Relaxed structures from a DFT study of BH2Br adsorbed on W(110)

They can include metastable forms and reference structures, such as a clean host or a free molecule. Learned potentials proposed many of the starting structures, and made any amorphous part.

A slab (BBrH2W64), relaxed in rev-vdW-DF2 with the first 32 atoms held:
68
Lattice="10.9878 0 0 -3.6626 10.3594 0 0 0 22.5" pbc="T T F"
W 0 0 6
W 2.747 0 6
W 5.494 0 6
W 8.241 0 6
W -0.916 2.59 6
W 1.831 2.59 6
W 4.578 2.59 6
W 7.325 2.59 6
W -1.831 5.18 6
W 0.916 5.18 6
W 3.663 5.18 6
W 6.41 5.18 6
W -2.747 7.769 6
W 0 7.769 6
W 2.747 7.769 6
W 5.494 7.769 6
W 0.916 1.295 8.243
W 3.663 1.295 8.243
W 6.41 1.295 8.243
W 9.156 1.295 8.243
W 0 3.885 8.243
W 2.747 3.885 8.243
W 5.494 3.885 8.243
W 8.241 3.885 8.243
W -0.916 6.475 8.243
W 1.831 6.475 8.243
W 4.578 6.475 8.243
W 7.325 6.475 8.243
W -1.831 9.064 8.243
W 0.916 9.064 8.243
W 3.663 9.064 8.243
W 6.41 9.064 8.243
W 2.741 0.003 10.495
W 5.494 0.001 10.485
W 8.24 0.003 10.494
W -0.911 2.582 10.492
W 1.825 2.596 10.494
W 4.57 2.596 10.495
W 7.324 2.592 10.482
W -1.826 5.178 10.488
W 0.929 5.177 10.495
W 3.67 5.183 10.483
W 6.413 5.178 10.488
W -2.744 7.767 10.489
W -0.002 7.77 10.484
W 2.745 7.771 10.491
W 5.493 7.767 10.497
W 7.324 10.342 10.471
W 3.702 1.263 12.645
W 9.14 1.291 12.638
W 5.518 3.886 12.645
W 1.831 6.494 12.645
W 4.587 6.479 12.646
W 0.938 1.276 12.691
W 6.41 1.296 12.658
W -0.056 3.929 12.694
W 2.763 3.889 12.734
W 8.235 3.884 12.661
W -0.922 6.491 12.664
W 7.331 6.478 12.657
W -1.825 9.054 12.662
W 0.92 9.063 12.659
W 3.666 9.063 12.662
W 6.413 9.067 12.652
B 1.164 2.892 14.307
H 0.995 1.667 14.633
H 0.165 3.635 14.627
Br 2.754 3.624 15.409

A slab (BBrH2W64), relaxed in rev-vdW-DF2 with the first 32 atoms held:
68
Lattice="10.9878 0 0 -3.6626 10.3594 0 0 0 22.5" pbc="T T F"
W 0 0 6
W 2.747 0 6
W 5.494 0 6
W 8.241 0 6
W -0.916 2.59 6
W 1.831 2.59 6
W 4.578 2.59 6
W 7.325 2.59 6
W -1.831 5.18 6
W 0.916 5.18 6
W 3.663 5.18 6
W 6.41 5.18 6
W -2.747 7.769 6
W 0 7.769 6
W 2.747 7.769 6
W 5.494 7.769 6
W 0.916 1.295 8.243
W 3.663 1.295 8.243
W 6.41 1.295 8.243
W 9.156 1.295 8.243
W 0 3.885 8.243
W 2.747 3.885 8.243
W 5.494 3.885 8.243
W 8.241 3.885 8.243
W -0.916 6.475 8.243
W 1.831 6.475 8.243
W 4.578 6.475 8.243
W 7.325 6.475 8.243
W -1.831 9.064 8.243
W 0.916 9.064 8.243
W 3.663 9.064 8.243
W 6.41 9.064 8.243
W 0.015 0.007 10.471
W 1.833 2.592 10.497
W 4.581 2.587 10.488
W 7.322 2.59 10.482
W 10.07 2.589 10.494
W 0.913 5.181 10.491
W 3.662 5.172 10.483
W 6.401 5.185 10.495
W 9.155 5.179 10.485
W -0.001 7.771 10.484
W 2.754 7.758 10.495
W 5.486 7.773 10.494
W 8.236 7.774 10.496
W -0.912 10.357 10.489
W 1.835 10.355 10.488
W 4.588 10.357 10.492
W 9.155 1.312 12.638
W 2.745 3.875 12.646
W 5.501 3.862 12.645
W 7.369 6.448 12.646
W 1.813 6.469 12.645
W 0.914 1.291 12.652
W 3.662 1.289 12.657
W 6.409 1.301 12.661
W 0.002 3.882 12.662
W 8.239 3.884 12.658
W -0.913 6.471 12.659
W 4.579 6.457 12.734
W 6.435 9.048 12.691
W -1.819 9.061 12.662
W 0.898 9.065 12.664
W 3.603 9.103 12.695
B 4.986 8.294 14.306
H 6.086 8.861 14.633
H 3.953 8.99 14.627
Br 4.825 6.553 15.408

A slab (BBrH2W64), relaxed in rev-vdW-DF2 with the first 32 atoms held:
68
Lattice="10.9878 0 0 -3.6626 10.3594 0 0 0 22.5" pbc="T T F"
W 0 0 6
W 2.747 0 6
W 5.494 0 6
W 8.241 0 6
W -0.916 2.59 6
W 1.831 2.59 6
W 4.578 2.59 6
W 7.325 2.59 6
W -1.831 5.18 6
W 0.916 5.18 6
W 3.663 5.18 6
W 6.41 5.18 6
W -2.747 7.769 6
W 0 7.769 6
W 2.747 7.769 6
W 5.494 7.769 6
W 0.916 1.295 8.243
W 3.663 1.295 8.243
W 6.41 1.295 8.243
W 9.156 1.295 8.243
W 0 3.885 8.243
W 2.747 3.885 8.243
W 5.494 3.885 8.243
W 8.241 3.885 8.243
W -0.916 6.475 8.243
W 1.831 6.475 8.243
W 4.578 6.475 8.243
W 7.325 6.475 8.243
W -1.831 9.064 8.243
W 0.916 9.064 8.243
W 3.663 9.064 8.243
W 6.41 9.064 8.243
W 2.738 0 10.5
W 5.479 0.008 10.496
W 8.232 -0.001 10.492
W -0.912 2.582 10.5
W 1.83 2.588 10.485
W 4.573 2.595 10.496
W 7.326 2.588 10.487
W -1.819 5.169 10.496
W 0.922 5.176 10.496
W 3.675 5.197 10.461
W 6.418 5.176 10.49
W -2.745 7.761 10.492
W -0.002 7.77 10.487
W 2.741 7.776 10.49
W 5.492 7.767 10.493
W 7.312 10.341 10.464
W 5.51 3.888 12.645
W 1.83 6.49 12.644
W 4.586 6.485 12.64
W 6.413 9.069 12.648
W 0.873 1.235 12.662
W 3.643 1.281 12.714
W 6.396 1.304 12.658
W 9.135 1.292 12.661
W -0.006 3.86 12.713
W 2.77 3.917 12.678
W 8.265 3.876 12.658
W -0.902 6.465 12.658
W 7.329 6.47 12.656
W -1.826 9.043 12.661
W 0.9 9.085 12.658
W 3.657 9.066 12.656
H 3.28 2.805 14.146
B 1.815 2.565 14.225
H 1.561 4.009 14.158
Br 1.498 2.092 16.102
